Relaxed structures: P63/mmc GaS(0001) on Fd-3m Si(110)

11 cells of GaS(0001) on 6 of Si(110), with [14-50] along [1-1-1]; the film is strained by +4.6% and −1.9% in the plane and −0.6% along its normal. The learned potential PET-MAD placed the film on the substrate, for up to three pairs of terminations. DFT then relaxed up to 6 Å on each side of the interface, with the rest of the substrate held and the rest of the film rigid, and the same atoms of each slab alone.

The interface (66 Ga, 12 H, 66 S and 144 Si atoms), relaxed in r2SCAN+rVV10:
288
Lattice="7.6806 5.431 0 -7.6806 10.862 0 0 0 60.48" pbc="T T F"
H 0.008 2.223 7.493
H -1.909 4.58 7.493
H 1.932 4.58 7.493
H 5.772 4.58 7.493
H -3.832 7.654 7.493
H 0.008 7.654 7.493
H 3.848 7.654 7.493
H -5.749 10.012 7.493
H -1.909 10.011 7.493
H 1.932 10.011 7.493
H -3.832 13.085 7.493
H 0.008 13.085 7.493
Si 0.008 1.355 8.709
Si -1.913 5.451 8.708
Si 1.927 5.451 8.708
Si 5.768 5.451 8.708
Si -3.832 6.786 8.709
Si 0.008 6.786 8.709
Si 3.849 6.786 8.709
Si -5.753 10.882 8.708
Si -1.913 10.882 8.708
Si 1.928 10.882 8.708
Si -3.832 12.217 8.709
Si 0.008 12.217 8.709
Si 0.006 2.723 10.609
Si 3.846 2.723 10.609
Si -1.913 4.077 10.607
Si 1.927 4.077 10.607
Si 5.767 4.077 10.607
Si -3.834 8.154 10.609
Si 0.006 8.154 10.609
Si 3.846 8.154 10.609
Si -5.754 9.508 10.607
Si -1.914 9.508 10.607
Si 1.927 9.508 10.607
Si 0.006 13.585 10.609
Si 0.004 1.359 12.521
Si -1.918 5.435 12.523
Si 1.922 5.435 12.523
Si 5.763 5.435 12.523
Si -3.836 6.79 12.521
Si 0.004 6.79 12.521
Si 3.844 6.79 12.521
Si -5.758 10.866 12.523
Si -1.918 10.866 12.523
Si 1.922 10.866 12.523
Si -3.836 12.221 12.521
Si 0.004 12.221 12.521
Si 0 2.716 14.436
Si 3.84 2.716 14.436
Si -1.92 4.073 14.436
Si 1.92 4.073 14.436
Si 5.76 4.073 14.436
Si -3.84 8.147 14.436
Si 0 8.146 14.436
Si 3.84 8.146 14.436
Si -5.76 9.504 14.436
Si -1.92 9.504 14.436
Si 1.92 9.504 14.436
Si 0 13.578 14.436
Si 0 1.358 16.356
Si -1.92 5.431 16.356
Si 1.92 5.431 16.356
Si 5.76 5.431 16.356
Si -3.84 6.789 16.356
Si 0 6.789 16.356
Si 3.84 6.789 16.356
Si -5.76 10.862 16.356
Si -1.92 10.862 16.356
Si 1.92 10.862 16.356
Si -3.84 12.22 16.356
Si 0 12.22 16.356
Si 0 2.716 18.276
Si 3.84 2.715 18.276
Si -1.92 4.073 18.276
Si 1.92 4.073 18.276
Si 5.76 4.073 18.276
Si -3.84 8.147 18.276
Si 0 8.146 18.276
Si 3.84 8.146 18.276
Si -5.76 9.504 18.276
Si -1.92 9.504 18.276
Si 1.92 9.504 18.276
Si 0 13.578 18.276
Si 0 1.358 20.196
Si -1.92 5.431 20.196
Si 1.92 5.431 20.196
Si 5.76 5.431 20.196
Si -3.84 6.789 20.196
Si 0 6.789 20.196
Si 3.84 6.789 20.196
Si -5.76 10.862 20.196
Si -1.92 10.862 20.196
Si 1.92 10.862 20.196
Si -3.84 12.22 20.196
Si 0 12.22 20.196
Si 0 2.716 22.116
Si 3.84 2.715 22.116
Si -1.92 4.073 22.116
Si 1.92 4.073 22.116
Si 5.76 4.073 22.116
Si -3.84 8.147 22.116
Si 0 8.146 22.116
Si 3.84 8.146 22.116
Si -5.76 9.504 22.116
Si -1.92 9.504 22.116
Si 1.92 9.504 22.116
Si 0 13.578 22.116
Si 0 1.358 24.037
Si -1.92 5.431 24.037
Si 1.92 5.431 24.037
Si 5.76 5.431 24.037
Si -3.84 6.789 24.037
Si 0 6.789 24.037
Si 3.84 6.789 24.037
Si -5.76 10.862 24.037
Si -1.92 10.862 24.037
Si 1.92 10.862 24.037
Si -3.84 12.22 24.037
Si 0 12.22 24.037
Si -5.773 9.485 25.944
Si 0 2.732 25.954
Si 3.83 2.719 25.955
Si -1.922 4.1 25.983
Si 1.922 4.082 25.966
Si 5.762 4.074 25.974
Si -3.849 8.134 25.968
Si 0.015 8.16 25.951
Si 3.845 8.152 25.956
Si -1.928 9.499 25.954
Si 1.929 9.52 25.969
Si -0.006 13.554 25.981
Si 0.034 6.736 27.849
Si 0.022 1.362 27.897
Si -1.928 5.442 27.926
Si 1.945 5.353 27.941
Si 5.766 5.496 27.888
Si -3.847 6.829 27.924
Si 3.806 6.783 27.898
Si -5.784 10.822 27.898
Si 1.928 10.818 27.933
Si -1.923 10.917 27.859
Si -3.89 12.179 27.863
Si 0.018 12.251 27.945
Si -0.003 3.191 29.318
Si 0.141 8.494 29.347
Si 3.802 8.608 29.333
Si 3.689 3.046 29.395
Si -5.771 9.007 29.353
Si -2.054 9.152 29.357
Si -1.824 14.598 29.386
Si -1.939 4.288 29.997
Si 1.873 4.333 30.089
Si -3.871 7.86 30.089
Si 1.944 9.786 30.108
Si 0.006 13.316 30.077
S 1.481 1.789 33.067
S 3.595 4.754 33.104
S 0.081 5.249 33.088
S -3.416 5.727 33.08
S 5.669 7.698 33.085
S 2.18 8.181 33.109
S -1.311 8.697 33.084
S -4.815 9.208 33.111
S 0.783 11.651 33.097
S -2.706 12.156 33.058
S -0.613 15.133 33.098
Ga 3.374 2.635 34.126
Ga -0.126 3.136 34.126
Ga -1.534 6.579 34.135
Ga 4.069 9.056 34.139
Ga 0.575 9.544 34.145
Ga -2.914 10.053 34.135
Ga 2.67 12.502 34.139
Ga -0.819 13.004 34.127
Ga 5.469 5.605 34.165
Ga 1.969 6.077 34.152
Ga -6.413 10.557 34.154
Ga 3.364 2.634 36.572
Ga -0.128 3.13 36.572
Ga 5.46 5.602 36.591
Ga 1.967 6.091 36.582
Ga -1.526 6.588 36.574
Ga 4.062 9.054 36.577
Ga 0.57 9.546 36.58
Ga -2.919 10.044 36.577
Ga -6.413 10.541 36.586
Ga 2.666 12.512 36.576
Ga -0.828 13.005 36.571
S 1.477 1.786 37.626
S 3.572 4.748 37.626
S 0.081 5.242 37.626
S -3.41 5.736 37.626
S 5.667 7.71 37.626
S 2.175 8.204 37.626
S -1.316 8.698 37.626
S -4.807 9.192 37.626
S 0.779 11.66 37.626
S -2.712 12.154 37.626
S -0.617 15.116 37.626
S 3.376 2.651 40.772
S -0.115 3.145 40.772
S 5.471 5.614 40.772
S 1.979 6.107 40.772
S -1.512 6.601 40.772
S -5.003 7.095 40.772
S 4.074 9.07 40.772
S 0.583 9.564 40.772
S -2.908 10.057 40.772
S -6.4 10.551 40.772
S -0.814 13.02 40.772
Ga 1.491 1.801 41.825
Ga 3.586 4.763 41.825
Ga 0.094 5.257 41.825
Ga -3.397 5.751 41.825
Ga 5.68 7.726 41.825
Ga 2.189 8.22 41.825
Ga -1.302 8.713 41.825
Ga -4.793 9.207 41.825
Ga 0.793 11.676 41.825
Ga -2.699 12.169 41.825
Ga -0.604 15.132 41.825
Ga 1.489 1.803 44.266
Ga 3.584 4.766 44.266
Ga 0.093 5.259 44.266
Ga -3.398 5.753 44.266
Ga 5.679 7.728 44.266
Ga 2.188 8.222 44.266
Ga -1.303 8.715 44.266
Ga -4.795 9.209 44.266
Ga 0.791 11.678 44.266
Ga -2.7 12.171 44.266
Ga -0.605 15.134 44.266
S 3.375 2.653 45.318
S -0.116 3.147 45.318
S 5.47 5.615 45.318
S 1.979 6.109 45.318
S -1.512 6.603 45.318
S -5.003 7.097 45.318
S 4.074 9.072 45.318
S 0.582 9.565 45.318
S -2.909 10.059 45.318
S -6.4 10.553 45.318
S -0.814 13.021 45.318
S 1.478 1.786 48.466
S 3.572 4.748 48.466
S 0.081 5.242 48.466
S -3.41 5.736 48.466
S 5.667 7.71 48.466
S 2.176 8.204 48.466
S -1.315 8.698 48.466
S -4.806 9.192 48.466
S 0.779 11.66 48.466
S -2.712 12.154 48.466
S -0.617 15.116 48.466
Ga 3.365 2.636 49.516
Ga -0.126 3.13 49.516
Ga 5.459 5.599 49.516
Ga 1.968 6.093 49.516
Ga -1.523 6.586 49.516
Ga 4.063 9.055 49.516
Ga 0.572 9.549 49.516
Ga -2.919 10.042 49.516
Ga -6.411 10.536 49.516
Ga 2.667 12.511 49.516
Ga -0.825 13.005 49.516
Ga 3.363 2.635 51.961
Ga -0.129 3.129 51.961
Ga 5.457 5.597 51.961
Ga 1.966 6.091 51.961
Ga -1.525 6.585 51.961
Ga 4.061 9.053 51.961
Ga 0.57 9.547 51.961
Ga -2.921 10.041 51.961
Ga -6.413 10.535 51.961
Ga 2.664 12.51 51.961
Ga -0.827 13.003 51.961
S 1.477 1.786 53.019
S 3.571 4.748 53.019
S 0.08 5.242 53.019
S -3.411 5.736 53.019
S 5.666 7.71 53.019
S 2.175 8.204 53.019
S -1.316 8.698 53.019
S -4.807 9.192 53.019
S 0.779 11.66 53.019
S -2.713 12.154 53.019
S -0.618 15.116 53.019

The strained slab of P63/mmc GaS(0001) alone (66 Ga and 66 S atoms), relaxed in r2SCAN+rVV10:
132
Lattice="7.6806 5.431 0 -7.6806 10.862 0 0 0 33.6" pbc="T T F"
S 1.475 1.787 6.841
S 3.57 4.75 6.841
S 0.079 5.243 6.842
S -3.411 5.738 6.842
S 5.665 7.712 6.841
S 2.175 8.206 6.842
S -1.317 8.7 6.842
S -4.81 9.194 6.842
S 0.777 11.662 6.842
S -2.715 12.156 6.841
S -0.62 15.118 6.841
Ga 3.361 2.638 7.892
Ga -0.13 3.131 7.892
Ga 5.456 5.6 7.892
Ga 1.965 6.094 7.892
Ga -1.525 6.588 7.892
Ga 4.06 9.057 7.892
Ga 0.569 9.55 7.892
Ga -2.923 10.044 7.892
Ga -6.415 10.538 7.892
Ga 2.663 12.513 7.892
Ga -0.829 13.006 7.892
Ga 3.363 2.641 10.332
Ga -0.128 3.135 10.332
Ga 5.457 5.603 10.331
Ga 1.966 6.097 10.332
Ga -1.525 6.591 10.332
Ga 4.061 9.059 10.332
Ga 0.57 9.553 10.332
Ga -2.921 10.047 10.331
Ga -6.413 10.541 10.332
Ga 2.664 12.516 10.332
Ga -0.827 13.009 10.332
S 1.477 1.79 11.381
S 3.571 4.752 11.381
S 0.08 5.246 11.381
S -3.411 5.74 11.381
S 5.666 7.715 11.381
S 2.175 8.209 11.381
S -1.316 8.702 11.381
S -4.808 9.196 11.381
S 0.778 11.665 11.381
S -2.713 12.158 11.381
S -0.618 15.121 11.381
S 3.375 2.656 14.526
S -0.116 3.149 14.526
S 5.47 5.618 14.526
S 1.979 6.112 14.526
S -1.513 6.606 14.526
S -5.004 7.099 14.526
S 4.073 9.074 14.526
S 0.582 9.568 14.526
S -2.909 10.062 14.526
S -6.4 10.555 14.526
S -0.814 13.024 14.526
Ga 1.49 1.805 15.58
Ga 3.585 4.768 15.58
Ga 0.094 5.262 15.58
Ga -3.397 5.755 15.58
Ga 5.68 7.73 15.58
Ga 2.188 8.224 15.58
Ga -1.303 8.718 15.58
Ga -4.794 9.211 15.58
Ga 0.792 11.68 15.58
Ga -2.699 12.174 15.58
Ga -0.605 15.136 15.58
Ga 1.489 1.807 18.021
Ga 3.583 4.77 18.021
Ga 0.092 5.263 18.021
Ga -3.399 5.757 18.021
Ga 5.678 7.732 18.021
Ga 2.187 8.226 18.021
Ga -1.304 8.72 18.021
Ga -4.795 9.213 18.021
Ga 0.791 11.682 18.021
Ga -2.701 12.176 18.021
Ga -0.606 15.138 18.021
S 3.375 2.657 19.073
S -0.117 3.151 19.073
S 5.469 5.62 19.073
S 1.978 6.114 19.073
S -1.513 6.607 19.073
S -5.004 7.101 19.073
S 4.073 9.076 19.073
S 0.582 9.57 19.073
S -2.91 10.063 19.073
S -6.401 10.557 19.073
S -0.815 13.026 19.073
S 1.477 1.79 22.221
S 3.572 4.752 22.221
S 0.08 5.246 22.221
S -3.411 5.74 22.221
S 5.666 7.715 22.221
S 2.175 8.209 22.221
S -1.316 8.702 22.221
S -4.807 9.196 22.221
S 0.779 11.665 22.221
S -2.713 12.158 22.221
S -0.618 15.121 22.221
Ga 3.364 2.641 23.271
Ga -0.127 3.134 23.271
Ga 5.459 5.603 23.271
Ga 1.967 6.097 23.271
Ga -1.524 6.591 23.271
Ga 4.062 9.059 23.271
Ga 0.571 9.553 23.271
Ga -2.92 10.047 23.271
Ga -6.411 10.54 23.271
Ga 2.666 12.515 23.271
Ga -0.825 13.009 23.271
Ga 3.362 2.639 25.715
Ga -0.129 3.133 25.715
Ga 5.457 5.602 25.715
Ga 1.965 6.095 25.715
Ga -1.526 6.589 25.715
Ga 4.06 9.058 25.715
Ga 0.569 9.552 25.715
Ga -2.922 10.045 25.715
Ga -6.413 10.539 25.715
Ga 2.664 12.514 25.715
Ga -0.827 13.008 25.715
S 1.476 1.79 26.774
S 3.571 4.752 26.774
S 0.08 5.246 26.774
S -3.412 5.74 26.774
S 5.666 7.715 26.774
S 2.174 8.209 26.774
S -1.317 8.702 26.774
S -4.808 9.196 26.774
S 0.778 11.665 26.774
S -2.713 12.158 26.774
S -0.619 15.121 26.774
